Relaxed structures: Fm-3m Pt(100) on Pnnm RuSb2(010)

5 cells of Pt(100) on 2 of RuSb2(010), with [031] along [100]; the film is strained by +2.9% and −4.2% in the plane and +1.3% along its normal. The learned potential PET-MAD placed the film on the substrate, for up to three pairs of terminations. DFT then relaxed up to 6 Å on each side of the interface, with the rest of the substrate held and the rest of the film rigid, and the same atoms of each slab alone.

The interface (Pt30Ru14Sb28), relaxed in r2SCAN+rVV10:
72
Lattice="0 5.9599 0 -6.4025 0 0 0 0 48" pbc="T T F"
Sb -4.803 4.1 7.201
Sb -1.602 4.1 7.201
Ru -6.401 5.875 8.34
Ru -3.2 5.875 8.34
Sb -4.799 1.877 9.116
Sb -1.598 1.877 9.116
Sb -3.203 4.862 10.644
Sb -0.002 4.862 10.644
Ru -4.805 2.97 11.558
Ru -1.604 2.97 11.558
Sb -3.201 1.085 12.51
Sb 0 1.085 12.51
Sb -4.802 4.065 13.963
Sb -1.601 4.065 13.963
Ru -3.201 0 14.91
Ru 0 0 14.91
Sb -4.802 1.895 15.858
Sb -1.601 1.895 15.858
Sb -3.201 4.875 17.311
Sb 0 4.875 17.311
Ru -4.802 2.98 18.259
Ru -1.601 2.98 18.259
Sb -3.201 1.085 19.207
Sb 0 1.085 19.207
Sb -4.802 4.065 20.659
Sb -1.601 4.065 20.659
Ru -3.201 0 21.607
Ru 0 0 21.607
Sb -4.802 1.895 22.555
Sb -1.601 1.895 22.555
Sb -3.201 4.875 24.007
Sb 0 4.875 24.007
Ru -4.816 2.995 24.954
Ru -1.592 2.993 24.96
Sb -3.207 1.094 25.892
Sb -0.013 1.097 25.947
Sb -4.829 4.231 27.265
Sb -1.619 4.211 27.267
Ru -3.207 0.024 28.281
Ru -0.027 0.006 28.405
Sb -4.715 2.018 28.961
Sb -1.61 2.09 29.16
Pt -4.768 5.123 30.713
Pt -0.838 4.077 30.78
Pt -2.332 0.275 30.943
Pt -6.169 1.499 30.98
Pt -3.381 2.858 31.002
Pt -4.197 0.969 32.922
Pt -5.413 3.397 32.867
Pt -0.337 5.716 32.943
Pt -1.579 2.2 32.958
Pt -2.879 4.592 32.979
Pt -2.246 0.409 34.931
Pt -6.072 1.6 34.895
Pt -3.529 2.78 34.903
Pt -0.959 3.971 34.929
Pt -4.824 5.157 34.916
Pt -4.168 0.997 36.886
Pt -1.607 2.189 36.886
Pt -5.449 3.381 36.886
Pt -2.888 4.572 36.886
Pt -0.327 5.764 36.886
Pt -2.248 0.402 38.871
Pt -6.089 1.594 38.871
Pt -3.528 2.786 38.871
Pt -0.967 3.978 38.871
Pt -4.809 5.17 38.871
Pt -4.17 1 40.809
Pt -1.609 2.192 40.809
Pt -5.451 3.384 40.809
Pt -2.89 4.576 40.809
Pt -0.329 5.768 40.809

The strained slab of Fm-3m Pt(100) alone (Pt30), relaxed in r2SCAN+rVV10:
30
Lattice="0 5.9599 0 -6.4025 0 0 0 0 23.04" pbc="T T F"
Pt -2.291 0.451 6.631
Pt -6.133 1.643 6.63
Pt -3.572 2.834 6.631
Pt -1.011 4.026 6.631
Pt -4.853 5.218 6.631
Pt -4.211 1.046 8.56
Pt -1.65 2.238 8.56
Pt -5.492 3.43 8.56
Pt -2.93 4.622 8.56
Pt -0.37 5.814 8.56
Pt -2.288 0.449 10.529
Pt -6.129 1.641 10.529
Pt -3.569 2.833 10.528
Pt -1.008 4.025 10.529
Pt -4.849 5.217 10.528
Pt -4.206 1.044 12.51
Pt -1.645 2.236 12.51
Pt -5.487 3.428 12.51
Pt -2.926 4.62 12.51
Pt -0.365 5.812 12.51
Pt -2.286 0.45 14.495
Pt -6.127 1.641 14.495
Pt -3.566 2.833 14.495
Pt -1.005 4.025 14.495
Pt -4.847 5.217 14.495
Pt -4.209 1.048 16.433
Pt -1.648 2.24 16.433
Pt -5.489 3.432 16.433
Pt -2.928 4.624 16.433
Pt -0.367 5.816 16.433
